Relaxed point defects in ScHf6N8 (Fm-3m)

Each is one defect in a periodic cell, named by the atoms that it adds and removes. Nearby atoms may have rearranged, and its site needn't be the most stable one. Unless it was free, the lattice is the bulk crystal's, which may come from another functional.

Mn in place of one Sc atom (Hf36MnN48Sc5, net moment 2.8 μB), relaxed in r2SCAN:
90
Lattice="8.9695 -4.4848 4.4848 17.939 0 0 13.4543 -4.4848 17.939" pbc="T T T"
Mn 0 0 0
N 2.062 0 0
N 6.791 0 0
Sc 8.97 0 0
N 11.148 0 0
N 15.877 0 0
Hf 4.485 -2.242 2.242
N 6.735 -2.247 2.247
Hf 8.97 -2.239 2.239
N 11.204 -2.247 2.247
Hf 13.454 -2.242 2.242
N 15.704 -2.238 2.238
Hf 17.938 -2.246 2.246
N 20.174 -2.238 2.238
N 8.969 -2.426 4.484
N 17.939 -2.306 4.475
Hf 6.72 -2.24 4.485
Hf 11.219 -2.24 4.485
N 13.444 -2.18 4.488
Hf 15.691 -2.245 4.484
Hf 20.187 -2.245 4.484
N 22.435 -2.182 4.486
N 26.909 -4.485 6.543
Hf 11.219 -4.484 6.729
Hf 15.691 -4.485 6.724
N 17.939 -4.494 6.663
Hf 20.187 -4.486 6.724
Hf 24.659 -4.485 6.73
N 6.733 -2.246 6.723
Hf 8.97 -2.24 6.73
N 11.206 -2.247 6.723
Hf 13.454 -2.239 6.73
N 15.699 -2.242 6.728
Hf 17.939 -2.243 6.726
N 20.179 -2.242 6.728
Hf 22.424 -2.24 6.73
N 13.443 -4.484 6.787
N 22.435 -4.482 6.789
N 11.275 -4.486 8.96
Sc 13.454 -4.485 8.97
N 15.634 -4.494 8.968
N 20.243 -4.495 8.967
Sc 22.424 -4.484 8.97
N 24.604 -4.487 8.959
N 13.456 -2.311 8.971
N 22.422 -2.304 8.982
Hf 6.727 -2.242 8.97
Hf 15.697 -2.242 8.97
Hf 20.179 -2.245 8.97
N 13.452 -4.484 11.144
N 22.426 -4.472 11.15
Hf 11.212 -4.485 11.212
Hf 15.695 -4.485 11.215
Hf 20.181 -4.485 11.212
Hf 24.668 -4.484 11.209
N 17.937 -4.497 11.274
N 26.911 -4.486 11.28
N 17.941 -6.665 13.442
Hf 20.184 -6.724 13.454
N 26.907 -6.659 13.453
N 15.758 -4.483 13.465
Sc 17.939 -4.485 13.454
N 20.12 -4.474 13.457
N 24.729 -4.475 13.455
Sc 26.909 -4.485 13.454
N 29.088 -4.484 13.464
N 17.928 -4.488 15.634
N 26.919 -4.486 15.636
Hf 17.938 -6.73 15.694
N 20.183 -6.728 15.696
Hf 22.424 -6.726 15.698
N 24.664 -6.728 15.696
Hf 26.909 -6.73 15.694
N 29.157 -6.723 15.7
Hf 31.393 -6.73 15.694
N 33.63 -6.723 15.701
Hf 15.704 -4.485 15.694
Hf 20.175 -4.484 15.699
Hf 24.672 -4.484 15.7
Hf 29.144 -4.485 15.695
N 22.424 -4.475 15.76
N 13.454 -4.484 15.881
N 17.928 -6.787 17.938
N 26.919 -6.789 17.936
Hf 20.176 -6.724 17.94
N 22.424 -6.663 17.949
Hf 24.672 -6.724 17.94
Hf 29.144 -6.73 17.939
Hf 33.642 -6.729 17.939
N 31.393 -6.543 17.939

Mn in place of one Hf atom (Hf35MnN48Sc6, net moment 4.3 μB), relaxed in r2SCAN:
90
Lattice="8.9695 -4.4848 4.4848 17.939 0 0 13.4543 -4.4848 17.939" pbc="T T T"
N 11.212 -2.244 2.246
Hf 13.454 -2.239 2.245
N 15.696 -2.239 2.24
N 20.179 -2.234 2.244
Hf 4.485 -2.234 2.25
N 6.729 -2.241 2.25
N 8.971 -2.317 4.406
Sc 8.97 -4.472 4.498
N 11.135 -4.48 4.49
N 24.743 -4.48 4.49
N 17.938 -2.318 4.484
Hf 6.771 -2.235 4.499
Hf 11.167 -2.235 4.499
N 13.449 -2.171 4.49
Hf 15.705 -2.243 4.484
Hf 20.173 -2.244 4.484
N 22.429 -2.171 4.491
N 26.907 -4.563 6.652
Hf 11.168 -4.47 6.735
Hf 15.705 -4.486 6.726
N 17.94 -4.485 6.652
Hf 20.173 -4.486 6.726
Hf 24.711 -4.47 6.735
N 6.697 -2.243 6.727
Mn 8.97 -2.242 6.727
N 11.242 -2.242 6.727
Hf 13.471 -2.241 6.726
N 15.694 -2.243 6.727
Hf 17.939 -2.242 6.727
N 20.184 -2.242 6.727
Hf 22.407 -2.243 6.728
N 13.449 -4.479 6.798
N 22.429 -4.48 6.799
N 11.269 -4.484 8.969
Sc 13.454 -4.485 8.97
N 15.64 -4.485 8.97
N 20.238 -4.485 8.97
Sc 22.424 -4.485 8.97
N 24.61 -4.484 8.969
Hf 11.168 -2.25 8.955
N 13.449 -2.314 8.964
N 22.429 -2.314 8.965
Hf 6.772 -2.25 8.955
N 13.46 -4.491 11.141
N 22.418 -4.49 11.14
Hf 15.741 -4.499 11.204
Hf 20.136 -4.499 11.204
Hf 24.675 -4.484 11.213
Hf 29.143 -4.484 11.213
N 26.907 -4.484 11.287
N 17.941 -4.406 11.287
N 15.773 -4.49 13.449
Sc 17.939 -4.498 13.441
N 20.105 -4.49 13.449
N 17.938 -6.652 13.533
Hf 24.674 -6.726 13.455
N 26.91 -6.652 13.455
Hf 29.142 -6.726 13.455
N 24.735 -4.483 13.456
Sc 26.909 -4.48 13.459
N 29.082 -4.483 13.456
N 17.939 -4.47 15.639
N 26.909 -4.473 15.634
Hf 17.94 -6.72 15.718
N 20.179 -6.729 15.689
Hf 22.424 -6.735 15.689
N 24.668 -6.735 15.695
Hf 26.908 -6.706 15.704
N 29.152 -6.731 15.699
Hf 31.393 -6.73 15.694
N 33.635 -6.725 15.693
Hf 15.697 -4.485 15.697
Hf 20.178 -4.491 15.694
Hf 24.666 -4.485 15.697
Hf 29.154 -4.478 15.699
N 13.454 -4.5 15.755
N 22.423 -4.497 15.759
Hf 20.181 -6.727 17.939
N 22.424 -6.665 17.927
Hf 24.67 -6.73 17.933
Hf 29.151 -6.727 17.939
N 31.393 -6.669 17.924
Hf 33.632 -6.724 17.946
N 20.25 -4.486 17.937
Sc 22.424 -4.49 17.934
N 24.597 -4.487 17.938
N 17.938 -6.79 17.951
N 26.909 -6.785 17.954
Hf 22.423 -6.735 20.16
Hf 31.394 -6.748 20.174

Mn in place of one N atom (Hf36MnN47Sc6, net moment 4.7 μB), relaxed in r2SCAN:
90
Lattice="8.9695 -4.4848 4.4848 17.939 0 0 13.4543 -4.4848 17.939" pbc="T T T"
Mn 4.427 -0.001 0.001
Sc 8.923 -0.001 0.001
N 15.777 -0.008 0.008
N 6.699 -2.245 2.245
Hf 8.954 -2.245 2.245
N 11.192 -2.239 2.239
Hf 13.421 -2.193 2.193
N 15.666 -2.24 2.24
Hf 17.92 -2.24 2.24
N 20.16 -2.244 2.244
Hf 22.387 -2.291 2.291
N 15.662 -4.477 4.477
N 20.069 -4.484 4.484
Sc 26.883 -4.484 4.484
N 8.958 -2.313 4.489
N 17.904 -2.313 4.488
Hf 20.144 -2.266 4.486
Hf 6.719 -2.248 4.478
N 13.412 -2.232 4.483
Hf 15.714 -2.2 4.492
N 22.403 -2.178 4.484
Hf 11.142 -2.109 4.487
N 13.414 -4.486 6.738
N 17.905 -4.481 6.657
Hf 20.143 -4.484 6.705
Hf 24.656 -4.474 6.719
N 26.898 -4.482 6.657
N 15.672 -2.25 6.73
N 6.701 -2.239 6.721
Hf 8.95 -2.238 6.735
N 11.187 -2.241 6.724
Hf 17.919 -2.235 6.732
N 20.162 -2.235 6.737
Hf 22.4 -2.25 6.72
Hf 15.715 -4.496 6.768
N 22.4 -4.488 6.791
Hf 13.421 -2.198 6.77
Hf 11.143 -4.484 6.861
N 11.251 -4.49 8.976
Sc 13.442 -4.488 8.966
N 15.608 -4.477 8.973
N 20.216 -4.476 8.966
Sc 22.403 -4.488 8.965
N 24.577 -4.503 8.951
N 13.436 -2.311 8.965
N 22.397 -2.329 8.963
Hf 24.639 -2.268 8.968
N 13.433 -4.489 11.128
N 22.398 -4.492 11.14
Hf 15.675 -4.493 11.213
Hf 20.155 -4.483 11.238
Hf 24.645 -4.482 11.196
Hf 29.136 -4.481 11.202
N 17.912 -4.478 11.299
N 26.89 -4.48 11.281
N 15.731 -4.481 13.445
N 29.063 -4.489 13.447
N 17.913 -6.656 13.461
Hf 20.16 -6.711 13.452
Hf 24.651 -6.717 13.451
Hf 29.129 -6.728 13.462
N 26.888 -6.643 13.459
Sc 17.918 -4.481 13.458
N 20.092 -4.467 13.473
N 24.705 -4.492 13.46
Sc 26.897 -4.481 13.458
Hf 15.627 -4.487 15.563
N 26.888 -4.484 15.632
Hf 17.906 -6.77 15.652
N 20.156 -6.73 15.705
Hf 22.404 -6.732 15.689
N 24.647 -6.737 15.689
Hf 26.884 -6.72 15.704
N 29.125 -6.721 15.694
Hf 31.374 -6.735 15.692
N 33.611 -6.724 15.695
N 17.896 -4.483 15.687
Hf 20.199 -4.492 15.655
Hf 24.629 -4.486 15.72
Hf 29.142 -4.478 15.703
N 13.443 -4.489 15.767
N 22.389 -4.488 15.768
Hf 33.567 -6.861 17.938
N 26.885 -6.791 17.943
N 17.899 -6.738 17.94
N 22.389 -6.657 17.935
Hf 24.628 -6.705 17.938
Hf 29.141 -6.719 17.928
N 31.383 -6.657 17.936
Hf 20.2 -6.768 17.95
